Relaxed structures from a DFT study of rock-salt MgO with 2 Be for Mg in 16 formula units; one quasi-random cell, (111) film at -1% biaxial strain

They can include metastable forms, forms that only their symmetry keeps from distorting, and reference structures, such as a clean host or a free molecule. Many lattices were held, and may come from another functional. Learned potentials proposed many of the starting structures, and made any amorphous part.

A crystal, started in the rock salt structure (2 Be, 14 Mg and 16 O atoms), loosely relaxed in PBEsol while clamped as a (111) film:
32
Lattice="4.1926 4.1363 4.2249 4.164 4.1665 -4.1274 -4.1738 4.1602 -4.1993" pbc="T T T"
Mg -0.08 6.301 -6.263
O 2.073 6.423 -6.209
Be 2.38 8.018 -5.902
O 2.08 8.299 -4.306
O -2.07 4.302 -4.202
Mg 4.183 4.223 -4.096
O -0.174 6.207 -4.128
Mg 2.067 6.222 -4.121
O 4.113 6.251 -4.132
Be -1.793 5.832 -3.76
O -2.059 6.239 -2.22
Mg 0.063 2.064 -2.06
O -0.146 4.141 -2.06
O 4.097 4.166 -2.051
Mg 4.197 6.2 -2.093
O 2.048 6.281 -2.081
O 4.178 8.34 -2.053
Mg 2.095 8.373 -2.068
Mg 2.069 4.128 -2.025
Mg 0.007 6.262 -2.042
Mg 0.08 4.124 0.033
Mg 4.109 4.168 -0.014
O 2.076 4.287 0.024
Mg 6.259 6.235 -0.013
O 0.008 6.266 -0.01
Mg 2.093 6.313 0.031
O 4.175 6.252 0.007
Mg 4.186 8.272 0.027
O 6.227 8.331 0.025
O 6.252 6.23 2.012
Mg 2.1 4.171 2.05
O 4.18 4.169 2.1

A crystal, started in the rock salt structure (2 Be, 14 Mg and 16 O atoms), relaxed in PBEsol while clamped as a (111) film:
32
Lattice="4.1991 4.1768 4.1824 4.1662 4.18 -4.1416 -4.1759 4.1467 -4.1851" pbc="T T T"
O 2.021 6.426 -6.209
O 0.123 8.312 -6.221
Be 1.754 8.027 -5.929
O 2.03 8.317 -4.326
O -2.066 4.294 -4.171
Mg 0.02 4.14 -4.136
O -0.172 6.218 -4.131
Mg 2.094 6.241 -4.13
O 4.124 6.272 -4.144
Be -1.776 5.825 -3.743
O -2.054 6.253 -2.216
Mg 0.053 2.146 -2.051
O 0.073 4.182 -2.086
O 2.105 6.311 -2.093
Mg 4.214 6.282 -2.113
Mg 2.102 8.404 -2.086
O 4.19 8.365 -2.089
Mg 4.105 10.402 -2.075
Mg 2.102 4.142 -2.032
Mg 0.034 6.231 -2.049
Mg 0.072 4.139 -0.05
Mg 6.277 6.274 -0.053
Mg 0.031 0.063 -0.012
Mg 4.1 4.205 0.048
O 2.109 4.319 0.01
O 0.019 6.292 -0.023
Mg 2.107 6.344 0.011
O 4.188 6.293 -0.017
O 6.288 8.382 -0.017
Mg 2.105 4.197 2.032
O 6.289 6.276 1.972
O 4.196 4.217 2.086

A crystal, started in the rock salt structure (2 Be, 14 Mg and 16 O atoms), relaxed in r2SCAN+rVV10 while clamped as a (111) film:
32
Lattice="4.1802 4.1545 4.1597 4.1474 4.1596 -4.1217 -4.156 4.1263 -4.1642" pbc="T T T"
O 2.009 6.391 -6.178
O 0.12 8.271 -6.19
Be 1.731 7.971 -5.884
O 2.019 8.274 -4.302
O -2.054 4.273 -4.158
O -0.162 6.187 -4.11
Mg 2.083 6.207 -4.107
O 4.098 6.243 -4.126
Be -1.755 5.784 -3.713
O -2.041 6.228 -2.206
O 0.078 4.164 -2.079
O 2.097 6.28 -2.083
Mg 4.195 6.253 -2.106
O 4.171 8.324 -2.083
Mg 2.093 8.362 -2.081
Mg 4.083 10.348 -2.07
Mg 0.054 2.137 -2.042
Mg 2.094 4.122 -2.024
Mg 0.039 6.203 -2.038
Mg 0.074 4.119 -0.053
Mg 6.25 6.243 -0.057
Mg 0.031 0.064 -0.015
Mg 4.078 4.186 0.049
O 2.1 4.3 0.008
O 0.02 6.26 -0.024
Mg 2.099 6.314 0.008
O 4.17 6.261 -0.02
Mg 4.204 8.272 0.041
O 6.261 8.338 -0.02
Mg 2.095 4.178 2.019
O 6.261 6.244 1.956
O 4.177 4.196 2.074

A crystal, started in the rock salt structure (2 Be, 14 Mg and 16 O atoms), relaxed in LDA while clamped as a (111) film:
32
Lattice="4.1449 4.1296 4.1351 4.1112 4.1295 -4.0912 -4.1216 4.0965 -4.1348" pbc="T T T"
O 2 6.344 -6.135
O 0.124 8.215 -6.147
Be 1.757 7.947 -5.873
O 2.01 8.219 -4.267
Mg 0.013 4.093 -4.087
O -2.041 4.24 -4.117
O -0.165 6.148 -4.084
Mg 2.063 6.168 -4.081
O 4.079 6.196 -4.091
Be -1.772 5.774 -3.716
O -2.029 6.175 -2.186
O 0.056 4.132 -2.06
O 2.076 6.231 -2.064
Mg 4.158 6.205 -2.082
Mg 2.074 8.302 -2.06
O 4.134 8.266 -2.058
Mg 0.048 2.116 -2.027
Mg 2.073 4.094 -2.008
Mg 0.028 6.158 -2.026
Mg 4.058 10.284 -2.044
Mg 0.03 0.059 -0.01
Mg 0.067 4.092 -0.045
Mg 4.053 4.153 0.045
O 2.081 4.258 0.011
O 0.019 6.215 -0.018
O 4.134 6.216 -0.012
Mg 6.195 6.201 -0.047
Mg 2.08 6.267 0.013
O 6.205 8.282 -0.009
Mg 2.078 4.15 2.013
O 6.207 6.204 1.961
O 4.141 4.164 2.065
